Relaxed surfaces of V5C2 (C2/m)

Miller indices refer to the conventional cell with roughly a = 4.9 Å, b = 14.2 Å, c = 4.5 Å, beta = 90.5°. A slab's termination, or an adsorbate's site, needn't be the most stable one. Unless it was free, the lattice is the bulk crystal's, which may come from another functional.

A (041) slab (16 C and 40 V atoms), relaxed in RPBE:
56
Lattice="5.0729 0 0 2.3134 11.5587 0 0 0 25.3302" pbc="T T F"
V 1.632 0.728 7.458
C 7.297 11.404 7.717
V 3.214 9.601 7.912
V 4.064 6.902 8.093
C 4.995 8.643 8.074
V 4.196 1.576 8.416
V 3.2 4.303 8.443
C 4.993 3.419 8.517
V 5.716 10.479 8.632
V 1.574 7.757 8.855
V 5.733 5.175 9.14
C 2.571 0.721 9.179
V 1.618 2.542 9.281
V 3.155 11.395 9.712
V 4.099 8.64 10.063
V 3.331 5.893 10.399
V 4.321 3.218 10.591
C 2.433 7.696 10.698
V 3.342 0.659 11.009
C 5.114 5.03 11.011
V 6.633 9.486 11.062
V 1.806 4.066 11.497
V 5.881 6.848 11.508
C 2.361 11.279 11.537
V 0.81 1.536 11.914
C 5.028 8.634 11.919
V 4.132 10.413 12.163
V 3.34 7.707 12.51
V 4.269 4.959 12.82
V 3.478 2.254 13.167
C 2.582 4.032 13.411
V 6.8 11.13 13.416
C 5.248 1.387 13.793
V 1.728 5.818 13.822
V 5.803 8.601 13.833
V 1.954 0.448 14.321
V 0.976 3.18 14.269
C 2.495 7.637 14.319
C 5.176 4.97 14.632
V 3.288 9.448 14.74
V 4.278 6.774 14.931
V 3.51 4.027 15.268
V 4.454 1.272 15.618
V 5.992 10.125 16.049
C 2.725 0.386 16.151
V 1.876 7.491 16.19
V 6.036 4.909 16.475
V 1.894 2.187 16.698
C 2.616 9.247 16.813
V 4.409 8.363 16.887
V 3.414 11.09 16.914
V 3.546 5.764 17.237
C 2.614 4.024 17.257
V 4.395 3.065 17.418
C 0.313 1.263 17.613
V 3.663 0.38 17.873

A (041) slab with H added as an adsorbate (32 C, 1 H and 80 V atoms), relaxed in RPBE with the first 56 atoms held:
113
Lattice="10.1457 0 0 2.3134 11.5587 0 0 0 25.3302" pbc="T T F"
V 1.632 0.728 6.208
V 6.705 0.728 6.208
C 7.297 11.404 6.467
C 12.37 11.404 6.467
V 3.214 9.601 6.662
V 8.287 9.601 6.662
V 4.064 6.902 6.843
V 9.136 6.902 6.843
C 4.995 8.643 6.824
C 10.068 8.643 6.824
V 4.196 1.576 7.166
V 9.268 1.576 7.166
V 3.2 4.303 7.193
V 8.273 4.303 7.193
C 4.993 3.419 7.267
C 10.066 3.419 7.267
V 5.716 10.479 7.382
V 10.788 10.479 7.382
V 1.574 7.757 7.605
V 6.646 7.757 7.605
C 2.571 0.721 7.929
C 7.643 0.721 7.929
V 5.733 5.175 7.89
V 10.806 5.175 7.89
V 1.618 2.542 8.031
V 6.69 2.542 8.031
V 3.155 11.395 8.462
V 8.228 11.395 8.462
V 4.099 8.64 8.813
V 9.172 8.64 8.813
V 3.331 5.893 9.149
V 8.404 5.893 9.149
V 4.321 3.218 9.341
V 9.394 3.218 9.341
C 2.433 7.696 9.448
C 7.506 7.696 9.448
V 3.342 0.659 9.759
V 8.415 0.659 9.759
C 5.114 5.03 9.761
C 10.187 5.03 9.761
V 6.633 9.486 9.812
V 11.706 9.486 9.812
V 1.806 4.066 10.247
V 6.879 4.066 10.247
V 5.881 6.848 10.258
V 10.954 6.848 10.258
C 2.361 11.279 10.287
C 7.434 11.279 10.287
V 0.81 1.536 10.664
V 5.882 1.536 10.664
C 5.028 8.634 10.669
C 10.1 8.634 10.669
V 4.132 10.413 10.913
V 9.205 10.413 10.913
V 3.34 7.707 11.26
V 8.413 7.707 11.26
V 4.274 4.957 11.572
V 9.347 4.954 11.576
V 3.48 2.254 11.913
V 8.553 2.255 11.919
C 2.588 4.034 12.158
C 7.657 4.03 12.163
V 6.8 11.131 12.166
V 11.872 11.132 12.166
C 5.25 1.388 12.544
C 10.322 1.388 12.545
V 1.731 5.814 12.565
V 6.805 5.814 12.577
V 5.798 8.603 12.582
V 10.872 8.598 12.581
V 0.986 3.179 13.005
V 6.05 3.18 13.021
V 7.027 0.447 13.065
V 1.954 0.452 13.07
C 2.489 7.633 13.066
C 7.565 7.635 13.067
C 5.177 4.969 13.386
C 10.262 4.964 13.396
V 3.282 9.444 13.487
V 8.353 9.444 13.492
V 4.274 6.773 13.676
V 9.346 6.766 13.688
V 3.509 4.026 14.019
V 8.593 4.008 14.02
V 4.446 1.271 14.365
V 9.524 1.277 14.369
V 5.977 10.126 14.793
V 11.055 10.121 14.791
C 2.716 0.387 14.903
C 7.797 0.384 14.894
V 1.867 7.486 14.932
V 6.918 7.498 14.927
V 6.048 4.918 15.224
V 11.091 4.871 15.264
V 6.961 2.172 15.449
V 1.883 2.18 15.458
V 4.397 8.364 15.631
V 9.459 8.366 15.642
C 2.601 9.242 15.559
C 7.667 9.244 15.563
V 3.398 11.086 15.65
V 8.482 11.081 15.648
C 2.628 4.004 16.006
C 7.672 3.992 16.004
V 3.542 5.75 15.962
V 8.625 5.734 15.952
V 4.398 3.05 16.164
V 9.444 3.04 16.265
C 5.382 1.248 16.361
C 0.29 1.256 16.362
V 3.66 0.365 16.62
V 8.718 0.356 16.624
H 10.039 4.755 16.832

A (041) slab with H added as an adsorbate (32 C, 1 H and 80 V atoms), relaxed in RPBE with the first 56 atoms held:
113
Lattice="10.1457 0 0 2.3134 11.5587 0 0 0 25.3302" pbc="T T F"
V 1.632 0.728 6.208
V 6.705 0.728 6.208
C 7.297 11.404 6.467
C 12.37 11.404 6.467
V 3.214 9.601 6.662
V 8.287 9.601 6.662
V 4.064 6.902 6.843
V 9.136 6.902 6.843
C 4.995 8.643 6.824
C 10.068 8.643 6.824
V 4.196 1.576 7.166
V 9.268 1.576 7.166
V 3.2 4.303 7.193
V 8.273 4.303 7.193
C 4.993 3.419 7.267
C 10.066 3.419 7.267
V 5.716 10.479 7.382
V 10.788 10.479 7.382
V 1.574 7.757 7.605
V 6.646 7.757 7.605
C 2.571 0.721 7.929
C 7.643 0.721 7.929
V 5.733 5.175 7.89
V 10.806 5.175 7.89
V 1.618 2.542 8.031
V 6.69 2.542 8.031
V 3.155 11.395 8.462
V 8.228 11.395 8.462
V 4.099 8.64 8.813
V 9.172 8.64 8.813
V 3.331 5.893 9.149
V 8.404 5.893 9.149
V 4.321 3.218 9.341
V 9.394 3.218 9.341
C 2.433 7.696 9.448
C 7.506 7.696 9.448
V 3.342 0.659 9.759
V 8.415 0.659 9.759
C 5.114 5.03 9.761
C 10.187 5.03 9.761
V 6.633 9.486 9.812
V 11.706 9.486 9.812
V 1.806 4.066 10.247
V 6.879 4.066 10.247
V 5.881 6.848 10.258
V 10.954 6.848 10.258
C 2.361 11.279 10.287
C 7.434 11.279 10.287
V 0.81 1.536 10.664
V 5.882 1.536 10.664
C 5.028 8.634 10.669
C 10.1 8.634 10.669
V 4.132 10.413 10.913
V 9.205 10.413 10.913
V 3.34 7.707 11.26
V 8.413 7.707 11.26
V 4.27 4.961 11.57
V 9.348 4.958 11.575
V 3.477 2.255 11.915
V 8.551 2.256 11.917
C 2.581 4.033 12.161
C 7.657 4.033 12.163
V 6.799 11.128 12.164
V 11.871 11.133 12.165
C 5.248 1.386 12.542
C 10.321 1.388 12.542
V 1.731 5.815 12.579
V 6.802 5.816 12.573
V 5.802 8.596 12.582
V 10.873 8.604 12.585
V 0.975 3.18 13.02
V 6.048 3.178 13.014
V 1.954 0.448 13.065
V 7.026 0.444 13.066
C 2.491 7.639 13.067
C 7.565 7.633 13.07
C 5.176 4.972 13.384
C 10.255 4.969 13.399
V 3.288 9.449 13.48
V 8.356 9.444 13.495
V 4.273 6.774 13.69
V 9.348 6.77 13.682
V 3.512 4.025 14.013
V 8.585 4.025 14.022
V 4.455 1.266 14.364
V 9.522 1.274 14.364
V 5.982 10.121 14.792
V 11.064 10.133 14.793
C 2.725 0.386 14.896
C 7.794 0.385 14.898
V 1.867 7.518 14.937
V 6.939 7.487 14.939
V 6.048 4.896 15.22
V 11.102 4.913 15.253
V 1.885 2.179 15.438
V 6.964 2.181 15.443
C 2.625 9.258 15.546
V 9.462 8.384 15.625
C 7.668 9.249 15.566
V 4.409 8.353 15.651
V 3.41 11.093 15.65
V 8.481 11.089 15.658
C 2.623 3.981 15.993
C 7.686 4.007 16.012
V 3.524 5.744 15.979
V 8.594 5.753 15.982
V 4.407 3.067 16.17
V 9.465 3.058 16.179
H 1.731 6.283 16.312
C 0.306 1.258 16.361
C 5.38 1.259 16.36
V 3.66 0.373 16.618
V 8.731 0.369 16.62

A (041) slab with H added as an adsorbate (32 C, 1 H and 80 V atoms), relaxed in RPBE with the first 56 atoms held:
113
Lattice="10.1457 0 0 2.3134 11.5587 0 0 0 25.3302" pbc="T T F"
V 1.632 0.728 6.208
V 6.705 0.728 6.208
C 7.297 11.404 6.467
C 12.37 11.404 6.467
V 3.214 9.601 6.662
V 8.287 9.601 6.662
V 4.064 6.902 6.843
V 9.136 6.902 6.843
C 4.995 8.643 6.824
C 10.068 8.643 6.824
V 4.196 1.576 7.166
V 9.268 1.576 7.166
V 3.2 4.303 7.193
V 8.273 4.303 7.193
C 4.993 3.419 7.267
C 10.066 3.419 7.267
V 5.716 10.479 7.382
V 10.788 10.479 7.382
V 1.574 7.757 7.605
V 6.646 7.757 7.605
C 2.571 0.721 7.929
C 7.643 0.721 7.929
V 5.733 5.175 7.89
V 10.806 5.175 7.89
V 1.618 2.542 8.031
V 6.69 2.542 8.031
V 3.155 11.395 8.462
V 8.228 11.395 8.462
V 4.099 8.64 8.813
V 9.172 8.64 8.813
V 3.331 5.893 9.149
V 8.404 5.893 9.149
V 4.321 3.218 9.341
V 9.394 3.218 9.341
C 2.433 7.696 9.448
C 7.506 7.696 9.448
V 3.342 0.659 9.759
V 8.415 0.659 9.759
C 5.114 5.03 9.761
C 10.187 5.03 9.761
V 6.633 9.486 9.812
V 11.706 9.486 9.812
V 1.806 4.066 10.247
V 6.879 4.066 10.247
V 5.881 6.848 10.258
V 10.954 6.848 10.258
C 2.361 11.279 10.287
C 7.434 11.279 10.287
V 0.81 1.536 10.664
V 5.882 1.536 10.664
C 5.028 8.634 10.669
C 10.1 8.634 10.669
V 4.132 10.413 10.913
V 9.205 10.413 10.913
V 3.34 7.707 11.26
V 8.413 7.707 11.26
V 4.273 4.966 11.572
V 9.34 4.955 11.569
V 3.478 2.251 11.916
V 8.549 2.254 11.919
C 2.585 4.029 12.158
C 7.653 4.032 12.165
V 6.8 11.132 12.166
V 11.869 11.132 12.164
C 5.249 1.39 12.542
C 10.323 1.384 12.544
V 1.731 5.815 12.56
V 6.799 5.819 12.575
V 5.796 8.61 12.59
V 10.877 8.595 12.579
V 0.978 3.177 13.017
V 6.044 3.185 13.025
V 1.955 0.44 13.075
V 7.024 0.453 13.073
C 2.499 7.629 13.063
C 7.567 7.638 13.064
C 5.171 4.978 13.391
C 10.255 4.967 13.381
V 3.285 9.447 13.47
V 8.361 9.447 13.485
V 4.28 6.78 13.709
V 9.357 6.77 13.672
V 3.503 4.033 14.011
V 8.589 4.025 14.019
V 4.454 1.28 14.366
V 9.527 1.268 14.367
V 5.998 10.13 14.82
V 11.055 10.121 14.782
C 2.73 0.387 14.907
C 7.798 0.384 14.904
V 1.862 7.475 14.923
V 6.962 7.488 14.928
V 6.032 4.901 15.23
V 11.127 4.917 15.224
V 1.899 2.186 15.448
V 6.97 2.186 15.444
C 2.602 9.232 15.536
V 9.489 8.364 15.633
C 7.693 9.243 15.559
V 3.418 11.063 15.646
V 4.363 8.302 15.717
V 8.48 11.092 15.661
C 2.636 4.04 15.992
C 7.694 4.023 16.007
V 8.63 5.758 15.977
V 3.575 5.803 16.115
V 4.405 3.077 16.16
V 9.474 3.059 16.166
C 0.321 1.251 16.356
C 5.384 1.267 16.362
V 3.663 0.391 16.63
V 8.748 0.368 16.618
H 4.103 7.193 17.181

A (041) slab (32 C and 80 V atoms), relaxed in RPBE with the first 56 atoms held:
112
Lattice="10.1457 0 0 2.3134 11.5587 0 0 0 25.3302" pbc="T T F"
V 1.632 0.728 6.208
V 6.705 0.728 6.208
C 7.297 11.404 6.467
C 12.37 11.404 6.467
V 3.214 9.601 6.662
V 8.287 9.601 6.662
V 4.064 6.902 6.843
V 9.136 6.902 6.843
C 4.995 8.643 6.824
C 10.068 8.643 6.824
V 4.196 1.576 7.166
V 9.268 1.576 7.166
V 3.2 4.303 7.193
V 8.273 4.303 7.193
C 4.993 3.419 7.267
C 10.066 3.419 7.267
V 5.716 10.479 7.382
V 10.788 10.479 7.382
V 1.574 7.757 7.605
V 6.646 7.757 7.605
C 2.571 0.721 7.929
C 7.643 0.721 7.929
V 5.733 5.175 7.89
V 10.806 5.175 7.89
V 1.618 2.542 8.031
V 6.69 2.542 8.031
V 3.155 11.395 8.462
V 8.228 11.395 8.462
V 4.099 8.64 8.813
V 9.172 8.64 8.813
V 3.331 5.893 9.149
V 8.404 5.893 9.149
V 4.321 3.218 9.341
V 9.394 3.218 9.341
C 2.433 7.696 9.448
C 7.506 7.696 9.448
V 3.342 0.659 9.759
V 8.415 0.659 9.759
C 5.114 5.03 9.761
C 10.187 5.03 9.761
V 6.633 9.486 9.812
V 11.706 9.486 9.812
V 1.806 4.066 10.247
V 6.879 4.066 10.247
V 5.881 6.848 10.258
V 10.954 6.848 10.258
C 2.361 11.279 10.287
C 7.434 11.279 10.287
V 0.81 1.536 10.664
V 5.882 1.536 10.664
C 5.028 8.634 10.669
C 10.1 8.634 10.669
V 4.132 10.413 10.913
V 9.205 10.413 10.913
V 3.34 7.707 11.26
V 8.413 7.707 11.26
V 4.269 4.959 11.57
V 9.342 4.959 11.57
V 3.478 2.254 11.917
V 8.55 2.254 11.917
C 2.582 4.032 12.161
C 7.655 4.032 12.161
V 6.8 11.13 12.166
V 11.872 11.13 12.166
C 5.249 1.387 12.543
C 10.321 1.387 12.543
V 1.728 5.818 12.573
V 6.801 5.818 12.573
V 5.803 8.6 12.583
V 10.876 8.601 12.583
V 0.976 3.18 13.018
V 6.049 3.18 13.018
V 1.953 0.448 13.071
V 7.026 0.448 13.072
C 2.495 7.636 13.069
C 7.567 7.636 13.069
C 5.176 4.969 13.382
C 10.248 4.969 13.382
V 3.287 9.448 13.489
V 8.36 9.448 13.49
V 4.278 6.773 13.681
V 9.351 6.773 13.681
V 3.51 4.026 14.018
V 8.583 4.026 14.018
V 4.454 1.271 14.367
V 9.526 1.271 14.367
V 5.991 10.125 14.798
V 11.064 10.124 14.799
C 2.725 0.385 14.902
C 7.798 0.385 14.902
V 1.876 7.49 14.939
V 6.948 7.491 14.939
V 6.036 4.906 15.224
V 11.111 4.907 15.223
V 1.894 2.186 15.447
V 6.967 2.186 15.448
V 4.409 8.364 15.637
V 9.481 8.363 15.637
C 2.616 9.247 15.563
C 7.688 9.247 15.564
V 3.413 11.09 15.663
V 8.487 11.09 15.665
C 2.615 4.022 16.007
C 7.688 4.023 16.007
V 3.546 5.763 15.986
V 8.619 5.762 15.984
V 4.395 3.063 16.169
V 9.467 3.063 16.169
C 0.313 1.262 16.362
C 5.385 1.262 16.362
V 3.664 0.378 16.622
V 8.737 0.38 16.623

A (010) slab (16 C and 40 V atoms), relaxed in RPBE:
56
Lattice="5.0729 0 0 -0.223 9.2088 0 0 0 28.5317" pbc="T T F"
V 3.26 6.006 7.467
V 1.478 7.807 7.467
C 2.631 0.002 8.501
C 2.331 4.603 8.501
V 0.712 5.749 8.65
V 4.026 8.064 8.65
V 0.892 0.898 8.82
V 4.07 3.707 8.82
C -0.056 2.302 9.897
V 3.339 1.135 10.047
V 1.623 3.469 10.047
V 3.276 5.746 10.119
C -0.167 6.907 10.074
V 1.462 8.067 10.119
V 0.806 1.209 11.432
V 4.156 3.396 11.432
V 0.739 5.735 11.437
V 3.999 8.078 11.437
C 2.481 2.302 11.524
C 2.369 6.907 11.544
C 0.009 0.013 12.853
V 3.312 1.064 12.906
V 1.65 3.54 12.906
C 4.953 4.592 12.853
V 3.203 5.673 12.926
V 1.536 8.14 12.926
V 0.7 1.234 14.272
V 4.261 3.37 14.272
V 0.589 5.839 14.26
V 4.15 7.974 14.26
V 3.314 1.068 15.606
V 1.647 3.536 15.606
V 3.2 5.669 15.625
V 1.538 8.145 15.625
C -0.103 4.617 15.679
C 4.841 9.196 15.679
C 2.481 2.302 16.987
C 2.369 6.907 17.007
V 0.851 1.13 17.095
V 4.11 3.474 17.095
V 0.694 5.813 17.1
V 4.044 8 17.1
V 3.387 1.141 18.412
V 1.574 3.463 18.412
C -0.056 2.302 18.458
V 3.227 5.739 18.485
V 1.511 8.074 18.485
C -0.167 6.907 18.634
V 0.78 5.502 19.712
V 3.958 8.311 19.712
V 0.823 1.145 19.882
V 4.138 3.459 19.882
C 2.519 4.606 20.031
C 2.219 9.207 20.031
V 3.372 1.401 21.064
V 1.589 3.203 21.064

A (010) slab with H added as an adsorbate (32 C, 1 H and 80 V atoms), relaxed in RPBE with the first 60 atoms held:
113
Lattice="-10.1457 0 0 -4.8499 -9.2088 0 0 0 28.5317" pbc="T T F"
V -11.735 -3.203 6.217
V -6.662 -3.203 6.217
V -8.445 -1.401 6.217
V -3.372 -1.401 6.217
C -12.365 -9.207 7.251
C -7.292 -9.207 7.251
C -7.592 -4.606 7.251
C -2.519 -4.606 7.251
V -9.211 -3.459 7.4
V -4.138 -3.459 7.4
V -5.896 -1.145 7.4
V -0.823 -1.145 7.4
V -14.104 -8.311 7.57
V -9.031 -8.311 7.57
V -10.926 -5.502 7.57
V -5.853 -5.502 7.57
C -9.978 -6.907 8.647
C -4.906 -6.907 8.647
V -11.657 -8.074 8.797
V -6.584 -8.074 8.797
V -8.3 -5.739 8.797
V -3.227 -5.739 8.797
C -10.09 -2.302 8.824
C -5.017 -2.302 8.824
V -11.72 -3.463 8.869
V -6.647 -3.463 8.869
V -8.46 -1.141 8.869
V -3.387 -1.141 8.869
V -14.19 -8 10.182
V -9.117 -8 10.182
V -10.84 -5.813 10.182
V -5.767 -5.813 10.182
V -9.183 -3.474 10.187
V -4.11 -3.474 10.187
V -5.924 -1.13 10.187
V -0.851 -1.13 10.187
C -12.515 -6.907 10.274
C -7.442 -6.907 10.274
C -7.554 -2.302 10.294
C -2.481 -2.302 10.294
C -14.987 -9.196 11.603
C -9.914 -9.196 11.603
C -10.043 -4.617 11.603
C -4.97 -4.617 11.603
V -11.684 -8.145 11.656
V -6.611 -8.145 11.656
V -8.273 -5.669 11.656
V -3.2 -5.669 11.656
V -11.793 -3.536 11.676
V -6.72 -3.536 11.676
V -8.387 -1.068 11.676
V -3.314 -1.068 11.676
V -14.296 -7.974 13.022
V -9.223 -7.974 13.022
V -10.734 -5.839 13.022
V -5.661 -5.839 13.022
V -9.334 -3.37 13.01
V -4.261 -3.37 13.01
V -5.773 -1.234 13.01
V -0.7 -1.234 13.01
V -11.683 -8.143 14.348
V -3.201 -5.67 14.348
V -6.609 -8.141 14.355
V -8.275 -5.672 14.355
C -10.024 -4.589 14.428
C -4.952 -4.59 14.428
V -11.793 -3.536 14.379
V -6.722 -3.539 14.377
V -8.387 -1.068 14.379
V -3.312 -1.066 14.377
C -5.082 -0.015 14.428
C -0.01 -0.015 14.428
C -12.515 -6.907 15.727
C -7.442 -6.907 15.74
V -14.145 -8.076 15.839
V -9.07 -8.076 15.837
V -10.885 -5.737 15.839
V -5.814 -5.737 15.837
C -7.554 -2.305 15.763
C -2.48 -2.3 15.763
V -9.23 -3.399 15.859
V -4.156 -3.395 15.852
V -5.878 -1.209 15.852
V -0.804 -1.205 15.859
V -11.612 -8.07 17.147
V -3.272 -5.744 17.147
V -6.533 -8.071 17.161
C -9.979 -6.908 17.201
C -4.905 -6.905 17.201
V -8.351 -5.742 17.161
V -11.766 -3.466 17.237
V -6.694 -3.471 17.237
V -8.414 -1.138 17.237
V -3.341 -1.134 17.237
C -10.09 -2.302 17.397
C -5.017 -2.302 17.391
V -9.133 -3.708 18.477
V -4.064 -3.707 18.466
V -5.97 -0.898 18.466
V -0.901 -0.896 18.477
V -14.164 -8.062 18.617
V -9.121 -8.07 18.621
V -10.866 -5.751 18.617
V -5.763 -5.743 18.621
C -12.552 -9.203 18.773
C -7.479 -9.189 18.778
C -12.478 -4.611 18.773
C -7.405 -4.624 18.778
V -11.644 -7.797 19.82
V -3.24 -6.016 19.82
V -6.616 -7.778 19.858
V -8.268 -6.035 19.858
H -7.442 -6.907 21.248

A (010) slab with H added as an adsorbate (32 C, 1 H and 80 V atoms), relaxed in RPBE with the first 60 atoms held:
113
Lattice="-10.1457 0 0 -4.8499 -9.2088 0 0 0 28.5317" pbc="T T F"
V -11.735 -3.203 6.217
V -6.662 -3.203 6.217
V -8.445 -1.401 6.217
V -3.372 -1.401 6.217
C -12.365 -9.207 7.251
C -7.292 -9.207 7.251
C -7.592 -4.606 7.251
C -2.519 -4.606 7.251
V -9.211 -3.459 7.4
V -4.138 -3.459 7.4
V -5.896 -1.145 7.4
V -0.823 -1.145 7.4
V -14.104 -8.311 7.57
V -9.031 -8.311 7.57
V -10.926 -5.502 7.57
V -5.853 -5.502 7.57
C -9.978 -6.907 8.647
C -4.906 -6.907 8.647
V -11.657 -8.074 8.797
V -6.584 -8.074 8.797
V -8.3 -5.739 8.797
V -3.227 -5.739 8.797
C -10.09 -2.302 8.824
C -5.017 -2.302 8.824
V -11.72 -3.463 8.869
V -6.647 -3.463 8.869
V -8.46 -1.141 8.869
V -3.387 -1.141 8.869
V -14.19 -8 10.182
V -9.117 -8 10.182
V -10.84 -5.813 10.182
V -5.767 -5.813 10.182
V -9.183 -3.474 10.187
V -4.11 -3.474 10.187
V -5.924 -1.13 10.187
V -0.851 -1.13 10.187
C -12.515 -6.907 10.274
C -7.442 -6.907 10.274
C -7.554 -2.302 10.294
C -2.481 -2.302 10.294
C -14.987 -9.196 11.603
C -9.914 -9.196 11.603
C -10.043 -4.617 11.603
C -4.97 -4.617 11.603
V -11.684 -8.145 11.656
V -6.611 -8.145 11.656
V -8.273 -5.669 11.656
V -3.2 -5.669 11.656
V -11.793 -3.536 11.676
V -6.72 -3.536 11.676
V -8.387 -1.068 11.676
V -3.314 -1.068 11.676
V -14.296 -7.974 13.022
V -9.223 -7.974 13.022
V -10.734 -5.839 13.022
V -5.661 -5.839 13.022
V -9.334 -3.37 13.01
V -4.261 -3.37 13.01
V -5.773 -1.234 13.01
V -0.7 -1.234 13.01
V -6.614 -8.135 14.349
V -11.69 -8.134 14.351
V -8.28 -5.668 14.366
V -3.211 -5.669 14.366
C -10.033 -4.589 14.427
C -4.962 -4.592 14.431
V -11.802 -3.535 14.364
V -6.729 -3.54 14.373
V -8.389 -1.06 14.377
V -3.318 -1.057 14.374
C -5.091 -0.008 14.428
C -0.013 -0.006 14.429
C -12.523 -6.904 15.74
C -7.445 -6.905 15.737
C -2.489 -2.297 15.748
V -14.15 -8.075 15.848
V -9.077 -8.076 15.84
V -10.895 -5.735 15.841
V -9.24 -3.391 15.846
V -4.165 -3.389 15.843
C -7.561 -2.302 15.757
V -0.817 -1.2 15.846
V -5.813 -5.738 15.856
V -5.889 -1.205 15.85
V -11.62 -8.065 17.166
V -6.542 -8.077 17.154
C -9.986 -6.906 17.197
C -4.91 -6.918 17.225
V -8.355 -5.748 17.165
V -3.287 -5.75 17.176
V -11.783 -3.464 17.224
V -6.708 -3.475 17.235
V -8.42 -1.139 17.233
V -3.347 -1.135 17.231
C -10.109 -2.292 17.368
C -5.028 -2.302 17.378
V -9.165 -3.698 18.452
V -4.077 -3.706 18.452
V -5.964 -0.898 18.458
V -0.896 -0.94 18.491
V -9.105 -8.046 18.626
V -10.866 -5.752 18.621
V -5.813 -5.75 18.641
V -14.203 -8.112 18.652
C -12.474 -4.586 18.778
C -7.437 -4.602 18.786
C -7.696 -0.006 18.773
C -2.648 -0.018 18.771
V -11.607 -7.816 19.804
V -6.574 -7.804 19.771
V -3.259 -6.009 19.771
H -5.1 -9.068 19.92
V -8.377 -5.97 19.85

A (010) slab (32 C and 80 V atoms), relaxed in RPBE with the first 60 atoms held:
112
Lattice="-10.1457 0 0 -4.8499 -9.2088 0 0 0 28.5317" pbc="T T F"
V -11.735 -3.203 6.217
V -6.662 -3.203 6.217
V -8.445 -1.401 6.217
V -3.372 -1.401 6.217
C -12.365 -9.207 7.251
C -7.292 -9.207 7.251
C -7.592 -4.606 7.251
C -2.519 -4.606 7.251
V -9.211 -3.459 7.4
V -4.138 -3.459 7.4
V -5.896 -1.145 7.4
V -0.823 -1.145 7.4
V -14.104 -8.311 7.57
V -9.031 -8.311 7.57
V -10.926 -5.502 7.57
V -5.853 -5.502 7.57
C -9.978 -6.907 8.647
C -4.906 -6.907 8.647
V -11.657 -8.074 8.797
V -6.584 -8.074 8.797
V -8.3 -5.739 8.797
V -3.227 -5.739 8.797
C -10.09 -2.302 8.824
C -5.017 -2.302 8.824
V -11.72 -3.463 8.869
V -6.647 -3.463 8.869
V -8.46 -1.141 8.869
V -3.387 -1.141 8.869
V -14.19 -8 10.182
V -9.117 -8 10.182
V -10.84 -5.813 10.182
V -5.767 -5.813 10.182
V -9.183 -3.474 10.187
V -4.11 -3.474 10.187
V -5.924 -1.13 10.187
V -0.851 -1.13 10.187
C -12.515 -6.907 10.274
C -7.442 -6.907 10.274
C -7.554 -2.302 10.294
C -2.481 -2.302 10.294
C -14.987 -9.196 11.603
C -9.914 -9.196 11.603
C -10.043 -4.617 11.603
C -4.97 -4.617 11.603
V -11.684 -8.145 11.656
V -6.611 -8.145 11.656
V -8.273 -5.669 11.656
V -3.2 -5.669 11.656
V -11.793 -3.536 11.676
V -6.72 -3.536 11.676
V -8.387 -1.068 11.676
V -3.314 -1.068 11.676
V -14.296 -7.974 13.022
V -9.223 -7.974 13.022
V -10.734 -5.839 13.022
V -5.661 -5.839 13.022
V -9.334 -3.37 13.01
V -4.261 -3.37 13.01
V -5.773 -1.234 13.01
V -0.7 -1.234 13.01
V -11.682 -8.14 14.354
V -6.61 -8.14 14.355
V -8.275 -5.673 14.355
V -3.202 -5.673 14.354
C -10.024 -4.592 14.429
C -4.952 -4.592 14.428
V -11.794 -3.541 14.377
V -6.721 -3.539 14.376
V -8.386 -1.064 14.377
V -3.313 -1.065 14.376
C -5.082 -0.012 14.428
C -0.01 -0.013 14.429
C -12.515 -6.907 15.736
C -7.442 -6.907 15.737
V -14.145 -8.077 15.842
V -9.071 -8.078 15.843
V -10.885 -5.736 15.842
V -5.813 -5.736 15.843
C -7.554 -2.301 15.758
C -2.481 -2.303 15.758
V -9.229 -3.396 15.852
V -4.156 -3.396 15.852
V -5.878 -1.208 15.852
V -0.805 -1.209 15.852
V -11.609 -8.068 17.158
V -6.535 -8.068 17.16
C -9.979 -6.907 17.205
C -4.905 -6.906 17.205
V -8.349 -5.745 17.16
V -3.275 -5.745 17.158
V -11.768 -3.47 17.236
V -6.696 -3.469 17.235
V -8.412 -1.134 17.236
V -3.338 -1.136 17.235
C -10.09 -2.302 17.388
C -5.017 -2.302 17.386
V -9.139 -3.703 18.463
V -4.068 -3.704 18.463
V -5.966 -0.9 18.463
V -0.895 -0.901 18.463
V -14.171 -8.06 18.629
V -9.102 -8.063 18.629
V -10.859 -5.753 18.629
V -5.782 -5.75 18.629
C -12.552 -9.206 18.779
C -12.478 -4.607 18.779
C -7.402 -4.605 18.78
C -2.633 0 18.78
V -11.625 -7.807 19.816
V -6.557 -7.805 19.813
V -8.327 -6.008 19.813
V -3.259 -6.006 19.816
